Relaxed crystal structures

MnSb2O4 (P42/mbc), relaxed in r2SCAN:
{"group": "P4_2/mbc", "cell": {"a": 8.742, "c": 5.978}, "sites": [["Mn", "4d", 0, 0.5, 0.25], ["Sb", "8h", 0.1671, 0.1793, 0], ["O", "8g", 0.1792, 0.6792, 0.25], ["O", "8h", 0.1432, 0.4, 0]]}
